Relaxed structures from a DFT study of the bcc Mo(001) / 6.7 O atoms per nm² / bcc Mo(001) junction

They can include metastable forms and reference structures, such as a clean host or a free molecule. Learned potentials proposed many of the starting structures, and made any amorphous part.

The stack (84 Mo and 4 O atoms), relaxed in r2SCAN under constraints:
88
Lattice="7.0454 0 0 2.8182 8.4545 0 0 0 35" pbc="T T F"
Mo 4.932 0.705 6.5
Mo 0.705 2.114 6.5
Mo 3.523 3.523 6.5
Mo 6.341 4.932 6.5
Mo 2.114 6.341 6.5
Mo 4.932 7.75 6.5
Mo 0 0 8.075
Mo 2.818 1.409 8.075
Mo 5.636 2.818 8.075
Mo 1.409 4.227 8.075
Mo 4.227 5.636 8.075
Mo 7.045 7.045 8.075
Mo 4.932 0.705 9.651
Mo 0.705 2.114 9.651
Mo 3.523 3.523 9.651
Mo 6.341 4.932 9.651
Mo 2.114 6.341 9.651
Mo 4.932 7.75 9.651
Mo 2.823 1.409 11.224
Mo 5.645 2.822 11.186
Mo 8.453 4.237 11.196
Mo 4.22 5.637 11.234
Mo 7.038 7.032 11.237
Mo 9.857 8.448 11.227
Mo 0.709 2.114 12.745
Mo 4.94 0.703 12.758
Mo 3.52 3.537 12.819
Mo 6.325 4.936 12.848
Mo 9.151 6.347 12.832
Mo 4.934 7.742 12.84
Mo 5.61 2.792 14.224
Mo 8.456 4.25 14.245
Mo 2.828 1.412 14.378
Mo 2.814 8.428 14.415
Mo 4.192 5.69 14.48
Mo 7.043 7.073 14.463
Mo 0.839 1.978 15.728
Mo 4.882 0.676 15.835
Mo 4.941 7.802 16.109
O 5.494 3.21 16.219
Mo 3.503 3.609 16.158
O 7.995 3.993 16.21
Mo 6.236 5.149 16.229
Mo 9.16 6.434 16.173
Mo 0.058 0.002 17.733
O 0.801 1.941 17.743
O 5.345 1.158 17.752
Mo 2.792 1.543 17.804
Mo 6.998 7.172 17.789
Mo 4.171 5.804 17.853
Mo 8.458 4.475 18.128
Mo 5.455 3.173 18.234
Mo 6.298 5.178 19.547
Mo 9.116 6.533 19.499
Mo 4.921 7.916 19.482
Mo 3.466 3.739 19.584
Mo 4.884 0.901 19.717
Mo 7.73 2.359 19.738
Mo 7.015 0.216 21.114
Mo 2.775 1.615 21.144
Mo 4.179 5.864 21.122
Mo 7.007 7.259 21.131
Mo 5.586 3.038 21.217
Mo 8.4 4.449 21.204
Mo 3.471 3.743 22.739
Mo 6.301 5.158 22.736
Mo 9.121 6.574 22.725
Mo 4.892 7.969 22.728
Mo 4.887 0.915 22.767
Mo 7.696 2.33 22.777
Mo 6.999 0.22 24.312
Mo 2.772 1.629 24.312
Mo 5.59 3.038 24.312
Mo 8.408 4.447 24.312
Mo 4.181 5.856 24.312
Mo 6.999 7.265 24.312
Mo 4.886 0.924 25.887
Mo 7.704 2.334 25.887
Mo 3.477 3.743 25.887
Mo 6.295 5.152 25.887
Mo 9.113 6.561 25.887
Mo 4.886 7.97 25.887
Mo 6.999 0.22 27.463
Mo 2.772 1.629 27.463
Mo 5.59 3.038 27.463
Mo 8.408 4.447 27.463
Mo 4.181 5.856 27.463
Mo 6.999 7.265 27.463

The stack (82 Mo and 4 O atoms), relaxed in r2SCAN under constraints:
86
Lattice="7.0454 0 0 2.8182 8.4545 0 0 0 35" pbc="T T F"
Mo 4.932 0.705 6.5
Mo 0.705 2.114 6.5
Mo 3.523 3.523 6.5
Mo 6.341 4.932 6.5
Mo 2.114 6.341 6.5
Mo 4.932 7.75 6.5
Mo 0 0 8.075
Mo 2.818 1.409 8.075
Mo 5.636 2.818 8.075
Mo 1.409 4.227 8.075
Mo 4.227 5.636 8.075
Mo 7.045 7.045 8.075
Mo 4.932 0.705 9.651
Mo 0.705 2.114 9.651
Mo 3.523 3.523 9.651
Mo 6.341 4.932 9.651
Mo 2.114 6.341 9.651
Mo 4.932 7.75 9.651
Mo 0.003 0.004 11.179
Mo 2.809 1.402 11.225
Mo 5.636 2.823 11.214
Mo 1.416 4.218 11.216
Mo 4.24 5.638 11.202
Mo 7.044 7.039 11.205
Mo 4.926 0.697 12.739
Mo 2.118 6.344 12.743
Mo 0.729 2.132 12.82
Mo 3.519 3.505 12.817
Mo 6.322 4.93 12.823
Mo 4.919 7.754 12.822
Mo 9.782 8.435 14.24
Mo 4.245 5.579 14.32
Mo 7.109 7.081 14.33
Mo 2.882 1.406 14.385
Mo 5.64 2.745 14.387
Mo 1.443 4.309 14.391
O 2.839 7.438 15.939
O 3.852 0.015 15.952
O 6.121 1.333 15.957
Mo 0.882 2.211 15.956
Mo 3.546 3.545 15.951
Mo 6.212 4.857 15.951
O 7.976 5.827 15.952
Mo 4.851 7.571 15.959
Mo 2.883 1.398 17.49
Mo 5.634 2.746 17.498
Mo 1.444 4.312 17.489
Mo 4.24 5.584 17.569
Mo 7.117 7.084 17.555
Mo 9.766 8.442 17.633
Mo 0.731 2.135 19.09
Mo 3.521 3.504 19.094
Mo 6.322 4.929 19.086
Mo 4.92 7.752 19.088
Mo 4.926 0.698 19.174
Mo 2.119 6.346 19.167
Mo 0.001 0.002 20.701
Mo 2.808 1.4 20.659
Mo 5.635 2.821 20.667
Mo 1.417 4.216 20.665
Mo 4.239 5.636 20.685
Mo 7.043 7.037 20.679
Mo 0.707 2.115 22.245
Mo 6.34 4.924 22.243
Mo 4.932 0.709 22.262
Mo 3.521 3.522 22.253
Mo 9.154 6.337 22.264
Mo 4.93 7.745 22.251
Mo 2.817 1.405 23.823
Mo 5.635 2.814 23.823
Mo 1.408 4.223 23.823
Mo 4.226 5.632 23.823
Mo 7.044 7.041 23.823
Mo 2.817 8.45 23.823
Mo 4.931 0.7 25.399
Mo 0.703 2.109 25.399
Mo 3.522 3.518 25.399
Mo 6.34 4.927 25.399
Mo 2.112 6.337 25.399
Mo 4.931 7.746 25.399
Mo 2.817 1.405 26.974
Mo 5.635 2.814 26.974
Mo 1.408 4.223 26.974
Mo 4.226 5.632 26.974
Mo 7.044 7.041 26.974
Mo 2.817 8.45 26.974

The stack (81 Mo and 4 O atoms), relaxed in r2SCAN under constraints:
85
Lattice="7.0454 0 0 2.8182 8.4545 0 0 0 35" pbc="T T F"
Mo 4.932 0.705 6.5
Mo 0.705 2.114 6.5
Mo 3.523 3.523 6.5
Mo 6.341 4.932 6.5
Mo 2.114 6.341 6.5
Mo 4.932 7.75 6.5
Mo 0 0 8.075
Mo 2.818 1.409 8.075
Mo 5.636 2.818 8.075
Mo 1.409 4.227 8.075
Mo 4.227 5.636 8.075
Mo 7.045 7.045 8.075
Mo 4.932 0.705 9.651
Mo 0.705 2.114 9.651
Mo 3.523 3.523 9.651
Mo 6.341 4.932 9.651
Mo 2.114 6.341 9.651
Mo 4.932 7.75 9.651
Mo 2.816 1.403 11.216
Mo 5.636 2.818 11.216
Mo 1.412 4.233 11.216
Mo 4.229 5.643 11.23
Mo 7.045 7.045 11.224
Mo 2.816 8.448 11.23
Mo 4.945 0.703 12.805
Mo 0.705 2.113 12.787
Mo 3.522 3.523 12.787
Mo 6.328 4.933 12.805
Mo 2.115 6.342 12.806
Mo 4.931 7.748 12.806
Mo 2.811 1.426 14.305
Mo 5.637 2.818 14.332
Mo 1.417 4.209 14.305
Mo 7.022 0.006 14.375
Mo 4.251 5.629 14.375
Mo 7.046 7.045 14.376
Mo 7.769 2.187 15.938
Mo 3.504 3.449 15.938
Mo 2.086 6.258 15.936
Mo 4.959 7.832 15.936
Mo 4.878 0.801 15.994
Mo 6.395 4.835 15.994
Mo 4.377 5.724 17.444
Mo 9.714 8.366 17.444
O 1.624 0.909 17.451
O 4.139 2.108 17.455
O 7.134 3.527 17.455
O 2.603 4.727 17.451
Mo 7.046 7.045 17.451
Mo 4.877 0.789 18.929
Mo 6.396 4.847 18.929
Mo 7.768 2.171 18.991
Mo 3.505 3.464 18.991
Mo 9.133 6.27 18.989
Mo 4.959 7.821 18.989
Mo 7.024 0.007 20.515
Mo 4.249 5.629 20.515
Mo 7.046 7.045 20.518
Mo 2.809 1.427 20.579
Mo 5.637 2.818 20.554
Mo 1.418 4.209 20.579
Mo 4.945 0.702 22.114
Mo 0.705 2.112 22.131
Mo 3.523 3.524 22.131
Mo 6.328 4.934 22.114
Mo 2.116 6.341 22.117
Mo 4.93 7.749 22.117
Mo 0 0 23.677
Mo 2.818 1.409 23.677
Mo 5.637 2.818 23.677
Mo 1.409 4.227 23.677
Mo 4.227 5.636 23.677
Mo 7.046 7.045 23.677
Mo 4.932 0.704 25.253
Mo 0.705 2.113 25.253
Mo 3.523 3.522 25.253
Mo 6.341 4.931 25.253
Mo 2.114 6.34 25.253
Mo 4.932 7.75 25.253
Mo 0 0 26.828
Mo 2.818 1.409 26.828
Mo 5.637 2.818 26.828
Mo 1.409 4.227 26.828
Mo 4.227 5.636 26.828
Mo 7.046 7.045 26.828

The stack (82 Mo and 4 O atoms, net moment 8.7 μB), relaxed in r2SCAN under constraints:
86
Lattice="7.0454 0 0 2.8182 8.4545 0 0 0 35" pbc="T T F"
Mo 4.932 0.705 6.5
Mo 0.705 2.114 6.5
Mo 3.523 3.523 6.5
Mo 6.341 4.932 6.5
Mo 2.114 6.341 6.5
Mo 4.932 7.75 6.5
Mo 0 0 8.075
Mo 2.818 1.409 8.075
Mo 5.636 2.818 8.075
Mo 1.409 4.227 8.075
Mo 4.227 5.636 8.075
Mo 7.045 7.045 8.075
Mo 4.932 0.705 9.651
Mo 0.705 2.114 9.651
Mo 3.523 3.523 9.651
Mo 6.341 4.932 9.651
Mo 2.114 6.341 9.651
Mo 4.932 7.75 9.651
Mo 2.824 1.406 11.219
Mo 5.628 2.818 11.224
Mo 1.412 4.235 11.219
Mo 4.225 5.635 11.215
Mo 7.04 7.046 11.216
Mo 9.855 8.447 11.211
Mo 0.715 2.105 12.736
Mo 4.929 0.716 12.83
Mo 3.519 3.509 12.812
Mo 6.338 4.929 12.798
Mo 9.153 6.35 12.79
Mo 4.93 7.748 12.787
Mo 4.198 5.63 14.329
Mo 7.041 7.054 14.338
Mo 7.037 0.06 14.363
Mo 2.789 1.462 14.393
Mo 5.719 2.779 14.364
Mo 1.394 4.164 14.381
O 7.246 3.276 15.837
O 1.209 0.981 15.899
Mo 3.628 3.495 15.934
Mo 9.119 6.323 15.906
Mo 4.981 7.645 15.902
Mo 4.876 0.757 15.994
Mo 6.237 4.986 15.97
Mo 1.388 4.151 17.4
Mo 2.845 8.377 17.423
Mo 2.636 1.414 17.459
O 5.055 3.928 17.494
Mo 4.101 5.718 17.491
Mo 7.009 7.04 17.487
O 6.063 1.632 17.557
Mo 4.87 0.745 19.013
Mo 7.59 2.129 19.029
Mo 3.474 3.446 19
Mo 6.272 4.849 19.031
Mo 9.086 6.309 19.056
Mo 4.885 7.733 19.064
Mo 2.745 1.4 20.581
Mo 8.381 4.193 20.564
Mo 4.152 5.615 20.607
Mo 6.975 7.013 20.603
Mo 9.789 8.434 20.595
Mo 5.55 2.803 20.658
Mo 4.852 0.674 22.174
Mo 7.682 2.09 22.169
Mo 3.441 3.503 22.175
Mo 6.273 4.916 22.182
Mo 9.088 6.317 22.177
Mo 4.857 7.728 22.179
Mo 2.742 1.386 23.743
Mo 5.56 2.795 23.743
Mo 8.378 4.204 23.743
Mo 4.151 5.613 23.743
Mo 6.969 7.022 23.743
Mo 9.787 8.431 23.743
Mo 4.855 0.681 25.318
Mo 7.674 2.091 25.318
Mo 3.446 3.5 25.318
Mo 6.264 4.909 25.318
Mo 9.083 6.318 25.318
Mo 4.855 7.727 25.318
Mo 2.742 1.386 26.893
Mo 5.56 2.795 26.893
Mo 8.378 4.204 26.893
Mo 4.151 5.613 26.893
Mo 6.969 7.022 26.893
Mo 9.787 8.431 26.893

The stack (83 Mo and 4 O atoms, net moment 0.4 μB), relaxed in r2SCAN under constraints:
87
Lattice="7.0454 0 0 2.8182 8.4545 0 0 0 35" pbc="T T F"
Mo 4.932 0.705 6.5
Mo 0.705 2.114 6.5
Mo 3.523 3.523 6.5
Mo 6.341 4.932 6.5
Mo 2.114 6.341 6.5
Mo 4.932 7.75 6.5
Mo 0 0 8.075
Mo 2.818 1.409 8.075
Mo 5.636 2.818 8.075
Mo 1.409 4.227 8.075
Mo 4.227 5.636 8.075
Mo 7.045 7.045 8.075
Mo 4.932 0.705 9.651
Mo 0.705 2.114 9.651
Mo 3.523 3.523 9.651
Mo 6.341 4.932 9.651
Mo 2.114 6.341 9.651
Mo 4.932 7.75 9.651
Mo 2.804 1.415 11.232
Mo 5.634 2.829 11.159
Mo 8.446 4.232 11.245
Mo 4.224 5.638 11.243
Mo 7.038 7.033 11.234
Mo 2.826 8.448 11.173
Mo 4.918 0.694 12.646
Mo 0.724 2.122 12.829
Mo 3.518 3.528 12.843
Mo 9.144 6.328 12.835
Mo 6.338 4.941 12.876
Mo 4.926 7.749 12.866
Mo 5.611 2.778 14.163
Mo 9.778 8.437 14.182
Mo 4.22 5.648 14.439
Mo 2.862 1.404 14.496
Mo 1.416 4.235 14.492
Mo 7.034 7.089 14.559
O 4.886 0.68 14.713
O 0.124 0.205 16.12
Mo 0.921 2.128 16.13
O 5.628 2.939 16.118
Mo 3.568 3.598 16.126
Mo 6.309 4.964 16.128
Mo 2.122 6.245 16.13
Mo 4.838 7.699 16.131
O 4.902 0.691 17.555
Mo 2.861 1.412 17.732
Mo 1.414 4.238 17.741
Mo 7.037 7.093 17.688
Mo 4.217 5.647 17.782
Mo 5.612 2.778 18.068
Mo 9.782 8.432 18.053
Mo 0.73 2.124 19.419
Mo 3.521 3.532 19.415
Mo 6.342 4.943 19.372
Mo 9.143 6.329 19.426
Mo 4.922 7.751 19.396
Mo 4.918 0.697 19.62
Mo 2.804 1.417 21.006
Mo 8.448 4.232 20.987
Mo 4.224 5.64 20.982
Mo 7.037 7.035 21.006
Mo 5.635 2.832 21.08
Mo 2.826 8.451 21.066
Mo 4.93 0.705 22.639
Mo 7.752 2.122 22.599
Mo 3.525 3.532 22.597
Mo 6.346 4.941 22.591
Mo 9.157 6.338 22.596
Mo 4.932 7.746 22.6
Mo 7.043 0.003 24.174
Mo 2.815 1.412 24.174
Mo 5.634 2.821 24.174
Mo 8.452 4.23 24.174
Mo 4.224 5.64 24.174
Mo 7.043 7.049 24.174
Mo 4.929 0.708 25.749
Mo 7.747 2.117 25.749
Mo 3.52 3.526 25.749
Mo 6.338 4.935 25.749
Mo 9.156 6.344 25.749
Mo 4.929 7.753 25.749
Mo 7.043 0.003 27.324
Mo 2.815 1.412 27.324
Mo 5.634 2.821 27.324
Mo 8.452 4.23 27.324
Mo 4.224 5.64 27.324
Mo 7.043 7.049 27.324

The stack (83 Mo and 4 O atoms, net moment 1.5 μB), relaxed in r2SCAN under constraints:
87
Lattice="7.0454 0 0 2.8182 8.4545 0 0 0 35" pbc="T T F"
Mo 4.932 0.705 6.5
Mo 0.705 2.114 6.5
Mo 3.523 3.523 6.5
Mo 6.341 4.932 6.5
Mo 2.114 6.341 6.5
Mo 4.932 7.75 6.5
Mo 0 0 8.075
Mo 2.818 1.409 8.075
Mo 5.636 2.818 8.075
Mo 1.409 4.227 8.075
Mo 4.227 5.636 8.075
Mo 7.045 7.045 8.075
Mo 4.932 0.705 9.651
Mo 0.705 2.114 9.651
Mo 3.523 3.523 9.651
Mo 6.341 4.932 9.651
Mo 2.114 6.341 9.651
Mo 4.932 7.75 9.651
Mo 2.808 1.415 11.16
Mo 5.621 2.823 11.213
Mo 8.448 4.226 11.245
Mo 4.231 5.635 11.244
Mo 7.06 7.037 11.199
Mo 2.827 8.45 11.158
Mo 4.936 0.707 12.748
Mo 7.743 2.119 12.828
Mo 3.514 3.536 12.83
Mo 2.125 6.33 12.822
Mo 4.933 7.747 12.815
Mo 6.339 4.93 12.858
Mo 2.809 1.472 14.145
Mo 2.857 8.388 14.151
Mo 7.068 7.044 14.283
Mo 5.61 2.796 14.357
Mo 8.432 4.253 14.516
Mo 4.233 5.605 14.528
O 2.616 1.384 16.129
O 5.716 1.852 16.124
Mo 7.686 2.163 16.136
Mo 3.46 3.574 16.135
Mo 6.316 4.905 16.135
Mo 9.086 6.347 16.136
Mo 5.138 7.641 16.139
O 7.21 7.85 16.123
O 3.176 8.419 16.13
Mo 8.432 4.253 17.733
Mo 4.238 5.607 17.725
Mo 5.606 2.801 17.886
Mo 7.074 7.039 17.96
Mo 2.816 1.472 18.108
Mo 2.858 8.387 18.104
Mo 7.746 2.121 19.435
Mo 3.515 3.537 19.44
Mo 6.34 4.931 19.414
Mo 2.127 6.328 19.447
Mo 4.934 7.745 19.447
Mo 4.937 0.707 19.515
Mo 5.626 2.822 21.034
Mo 1.408 4.225 21.006
Mo 4.232 5.633 21.008
Mo 7.062 7.035 21.048
Mo 2.812 1.412 21.095
Mo 2.828 8.45 21.098
Mo 4.935 0.706 22.634
Mo 0.71 2.121 22.614
Mo 3.53 3.53 22.614
Mo 6.343 4.929 22.607
Mo 2.11 6.332 22.616
Mo 4.932 7.74 22.615
Mo 2.821 1.407 24.193
Mo 5.639 2.816 24.193
Mo 1.412 4.225 24.193
Mo 4.23 5.635 24.193
Mo 7.048 7.044 24.193
Mo 2.821 8.453 24.193
Mo 4.935 0.703 25.769
Mo 0.707 2.112 25.769
Mo 3.525 3.521 25.769
Mo 6.344 4.93 25.769
Mo 2.116 6.339 25.769
Mo 4.935 7.748 25.769
Mo 2.821 1.407 27.344
Mo 5.639 2.816 27.344
Mo 1.412 4.225 27.344
Mo 4.23 5.635 27.344
Mo 7.048 7.044 27.344
Mo 2.821 8.453 27.344

One of the parted halves (41 Mo and 4 O atoms), relaxed in r2SCAN with the first 18 atoms held:
45
Lattice="7.0454 0 0 2.8182 8.4545 0 0 0 35" pbc="T T F"
Mo 4.932 0.705 6.5
Mo 0.705 2.114 6.5
Mo 3.523 3.523 6.5
Mo 6.341 4.932 6.5
Mo 2.114 6.341 6.5
Mo 4.932 7.75 6.5
Mo 0 0 8.075
Mo 2.818 1.409 8.075
Mo 5.636 2.818 8.075
Mo 1.409 4.227 8.075
Mo 4.227 5.636 8.075
Mo 7.045 7.045 8.075
Mo 4.932 0.705 9.651
Mo 0.705 2.114 9.651
Mo 3.523 3.523 9.651
Mo 6.341 4.932 9.651
Mo 2.114 6.341 9.651
Mo 4.932 7.75 9.651
Mo 0.014 0.011 11.207
Mo 2.826 1.417 11.235
Mo 5.628 2.811 11.235
Mo 8.441 4.217 11.207
Mo 4.229 5.626 11.226
Mo 7.044 7.056 11.225
Mo 4.905 0.708 12.826
Mo 0.705 2.114 12.819
Mo 3.55 3.521 12.826
Mo 6.348 4.919 12.773
Mo 2.114 6.341 12.821
Mo 4.925 7.764 12.773
Mo 0.011 0.016 14.308
Mo 8.444 4.213 14.308
Mo 2.828 1.386 14.371
Mo 5.627 2.843 14.371
Mo 4.231 5.662 14.394
Mo 7.042 7.022 14.394
Mo 6.49 4.873 15.839
Mo 4.784 7.811 15.838
Mo 4.917 0.397 15.94
Mo 3.538 3.832 15.939
Mo 2.113 6.341 15.954
O 3.113 1.034 16.424
O 5.343 3.196 16.424
O 1.574 4.424 16.418
O 9.701 8.258 16.418

One of the parted halves (41 Mo and 2 O atoms), relaxed in r2SCAN with the first 18 atoms held:
43
Lattice="7.0454 0 0 2.8182 8.4545 0 0 0 35" pbc="T T F"
Mo 4.932 0.705 6.5
Mo 0.705 2.114 6.5
Mo 3.523 3.523 6.5
Mo 6.341 4.932 6.5
Mo 2.114 6.341 6.5
Mo 4.932 7.75 6.5
Mo 0 0 8.075
Mo 2.818 1.409 8.075
Mo 5.636 2.818 8.075
Mo 1.409 4.227 8.075
Mo 4.227 5.636 8.075
Mo 7.045 7.045 8.075
Mo 4.932 0.705 9.651
Mo 0.705 2.114 9.651
Mo 3.523 3.523 9.651
Mo 6.341 4.932 9.651
Mo 2.114 6.341 9.651
Mo 4.932 7.75 9.651
Mo 0.014 0.005 11.214
Mo 2.822 1.415 11.227
Mo 5.629 2.817 11.233
Mo 8.446 4.219 11.217
Mo 4.23 5.637 11.23
Mo 7.051 7.051 11.241
Mo 4.915 0.708 12.812
Mo 7.746 2.128 12.816
Mo 3.532 3.535 12.791
Mo 6.347 4.919 12.761
Mo 2.113 6.333 12.815
Mo 4.925 7.728 12.779
Mo 7.052 0.024 14.326
Mo 2.8 1.399 14.321
Mo 5.611 2.852 14.417
Mo 1.415 4.224 14.418
Mo 4.259 5.642 14.415
Mo 7.042 7.017 14.428
Mo 6.348 4.902 15.739
Mo 3.455 3.395 15.803
Mo 2.251 6.323 15.82
Mo 4.811 7.926 15.813
Mo 4.947 0.524 15.923
O 3.139 1.34 16.425
O 9.631 8.291 16.456

One of the parted halves (41 Mo and 2 O atoms), relaxed in r2SCAN with the first 18 atoms held:
43
Lattice="7.0454 0 0 2.8182 8.4545 0 0 0 35" pbc="T T F"
Mo 2.742 1.386 23.743
Mo 5.56 2.795 23.743
Mo 8.378 4.204 23.743
Mo 4.151 5.613 23.743
Mo 6.969 7.022 23.743
Mo 9.787 8.431 23.743
Mo 4.855 0.681 25.318
Mo 7.674 2.091 25.318
Mo 3.446 3.5 25.318
Mo 6.264 4.909 25.318
Mo 9.083 6.318 25.318
Mo 4.855 7.727 25.318
Mo 2.742 1.386 26.893
Mo 5.56 2.795 26.893
Mo 8.378 4.204 26.893
Mo 4.151 5.613 26.893
Mo 6.969 7.022 26.893
Mo 9.787 8.431 26.893
O 4.624 0.518 16.939
O 0.949 2.021 16.969
Mo 2.758 1.206 17.471
Mo 6.848 0.154 17.581
Mo 8.311 4.076 17.59
Mo 7.109 7.004 17.573
Mo 4.159 5.582 17.654
Mo 3.423 3.533 18.976
Mo 6.272 4.905 18.975
Mo 9.116 6.322 18.978
Mo 4.852 7.697 18.965
Mo 4.862 0.704 19.067
Mo 7.657 2.08 19.073
Mo 2.726 1.388 20.581
Mo 5.557 2.809 20.578
Mo 8.387 4.215 20.602
Mo 4.157 5.6 20.632
Mo 6.969 7.013 20.578
Mo 9.781 8.409 20.615
Mo 4.869 0.686 22.179
Mo 7.678 2.095 22.167
Mo 3.439 3.498 22.161
Mo 6.256 4.9 22.176
Mo 9.086 6.318 22.163
Mo 4.862 7.732 22.152

One of the parted halves (41 Mo and 1 O atoms), relaxed in r2SCAN with the first 18 atoms held:
42
Lattice="7.0454 0 0 2.8182 8.4545 0 0 0 35" pbc="T T F"
Mo 4.932 0.705 6.5
Mo 0.705 2.114 6.5
Mo 3.523 3.523 6.5
Mo 6.341 4.932 6.5
Mo 2.114 6.341 6.5
Mo 4.932 7.75 6.5
Mo 0 0 8.075
Mo 2.818 1.409 8.075
Mo 5.636 2.818 8.075
Mo 1.409 4.227 8.075
Mo 4.227 5.636 8.075
Mo 7.045 7.045 8.075
Mo 4.932 0.705 9.651
Mo 0.705 2.114 9.651
Mo 3.523 3.523 9.651
Mo 6.341 4.932 9.651
Mo 2.114 6.341 9.651
Mo 4.932 7.75 9.651
Mo 0.005 0.004 11.222
Mo 2.817 1.413 11.229
Mo 5.629 2.815 11.233
Mo 8.445 4.219 11.209
Mo 4.229 5.634 11.236
Mo 7.045 7.051 11.232
Mo 4.913 0.721 12.791
Mo 7.751 2.126 12.816
Mo 3.525 3.517 12.788
Mo 6.342 4.921 12.771
Mo 2.11 6.331 12.815
Mo 4.937 7.75 12.78
Mo 7.046 0.029 14.324
Mo 2.809 1.396 14.407
Mo 5.61 2.821 14.426
Mo 8.449 4.212 14.393
Mo 4.235 5.632 14.419
Mo 7.043 7.032 14.409
Mo 6.42 4.942 15.74
Mo 5.047 0.597 15.804
Mo 3.482 3.503 15.751
Mo 2.14 6.33 15.831
Mo 4.781 7.874 15.793
O 9.757 8.209 16.477

One of the parted halves (41 Mo and 3 O atoms), relaxed in r2SCAN with the first 18 atoms held:
44
Lattice="7.0454 0 0 2.8182 8.4545 0 0 0 35" pbc="T T F"
Mo 2.742 1.386 23.743
Mo 5.56 2.795 23.743
Mo 8.378 4.204 23.743
Mo 4.151 5.613 23.743
Mo 6.969 7.022 23.743
Mo 9.787 8.431 23.743
Mo 4.855 0.681 25.318
Mo 7.674 2.091 25.318
Mo 3.446 3.5 25.318
Mo 6.264 4.909 25.318
Mo 9.083 6.318 25.318
Mo 4.855 7.727 25.318
Mo 2.742 1.386 26.893
Mo 5.56 2.795 26.893
Mo 8.378 4.204 26.893
Mo 4.151 5.613 26.893
Mo 6.969 7.022 26.893
Mo 9.787 8.431 26.893
O 4.664 0.505 16.97
O 0.935 1.998 16.987
O 6.35 5.168 16.952
Mo 2.732 1.234 17.478
Mo 7.048 7.007 17.45
Mo 6.804 0.105 17.573
Mo 8.314 4.178 17.565
Mo 4.265 5.527 17.598
Mo 3.443 3.53 18.974
Mo 9.099 6.334 18.96
Mo 4.854 7.695 18.953
Mo 4.858 0.71 19.083
Mo 7.675 2.083 19.066
Mo 6.276 4.881 19.061
Mo 2.718 1.388 20.583
Mo 5.552 2.799 20.586
Mo 8.406 4.211 20.605
Mo 4.153 5.61 20.616
Mo 6.972 7.022 20.551
Mo 9.774 8.416 20.612
Mo 4.86 7.73 22.148
Mo 4.873 0.688 22.19
Mo 7.683 2.095 22.166
Mo 3.443 3.498 22.161
Mo 6.257 4.901 22.179
Mo 9.086 6.316 22.162

One of the parted halves (41 Mo and 4 O atoms), relaxed in r2SCAN with the first 18 atoms held:
45
Lattice="7.0454 0 0 2.8182 8.4545 0 0 0 35" pbc="T T F"
Mo 4.932 0.705 6.5
Mo 0.705 2.114 6.5
Mo 3.523 3.523 6.5
Mo 6.341 4.932 6.5
Mo 2.114 6.341 6.5
Mo 4.932 7.75 6.5
Mo 0 0 8.075
Mo 2.818 1.409 8.075
Mo 5.636 2.818 8.075
Mo 1.409 4.227 8.075
Mo 4.227 5.636 8.075
Mo 7.045 7.045 8.075
Mo 4.932 0.705 9.651
Mo 0.705 2.114 9.651
Mo 3.523 3.523 9.651
Mo 6.341 4.932 9.651
Mo 2.114 6.341 9.651
Mo 4.932 7.75 9.651
Mo 0.014 0.011 11.207
Mo 2.826 1.416 11.235
Mo 5.628 2.811 11.235
Mo 8.441 4.216 11.207
Mo 4.229 5.627 11.226
Mo 7.044 7.055 11.226
Mo 4.904 0.708 12.826
Mo 0.705 2.114 12.82
Mo 3.55 3.52 12.825
Mo 6.347 4.917 12.772
Mo 2.114 6.341 12.82
Mo 4.925 7.764 12.772
Mo 0.011 0.015 14.307
Mo 8.443 4.212 14.307
Mo 2.827 1.387 14.372
Mo 5.627 2.84 14.372
Mo 4.231 5.661 14.394
Mo 7.042 7.021 14.393
Mo 6.491 4.872 15.838
Mo 4.782 7.81 15.838
Mo 4.919 0.395 15.939
Mo 3.536 3.831 15.939
Mo 9.158 6.341 15.955
O 3.114 1.03 16.424
O 5.341 3.198 16.424
O 1.572 4.422 16.418
O 9.702 8.258 16.418

One of the parted halves (41 Mo atoms), relaxed in r2SCAN with the first 18 atoms held:
41
Lattice="7.0454 0 0 2.8182 8.4545 0 0 0 35" pbc="T T F"
Mo 2.742 1.386 23.743
Mo 5.56 2.795 23.743
Mo 8.378 4.204 23.743
Mo 4.151 5.613 23.743
Mo 6.969 7.022 23.743
Mo 9.787 8.431 23.743
Mo 4.855 0.681 25.318
Mo 7.674 2.091 25.318
Mo 3.446 3.5 25.318
Mo 6.264 4.909 25.318
Mo 9.083 6.318 25.318
Mo 4.855 7.727 25.318
Mo 2.742 1.386 26.893
Mo 5.56 2.795 26.893
Mo 8.378 4.204 26.893
Mo 4.151 5.613 26.893
Mo 6.969 7.022 26.893
Mo 9.787 8.431 26.893
Mo 2.68 1.365 17.634
Mo 8.433 4.221 17.633
Mo 4.131 5.673 17.647
Mo 6.975 7.036 17.614
Mo 9.812 8.361 17.646
Mo 4.846 0.663 19.004
Mo 7.695 2.085 18.995
Mo 3.424 3.507 18.998
Mo 6.276 4.928 19.002
Mo 9.079 6.315 19.005
Mo 4.86 7.728 19.005
Mo 2.745 1.394 20.605
Mo 5.56 2.795 20.554
Mo 8.377 4.197 20.605
Mo 4.154 5.606 20.621
Mo 6.969 7.022 20.611
Mo 9.785 8.439 20.62
Mo 4.864 0.693 22.177
Mo 7.673 2.096 22.166
Mo 3.447 3.494 22.166
Mo 6.256 4.896 22.176
Mo 9.08 6.313 22.171
Mo 4.858 7.732 22.171
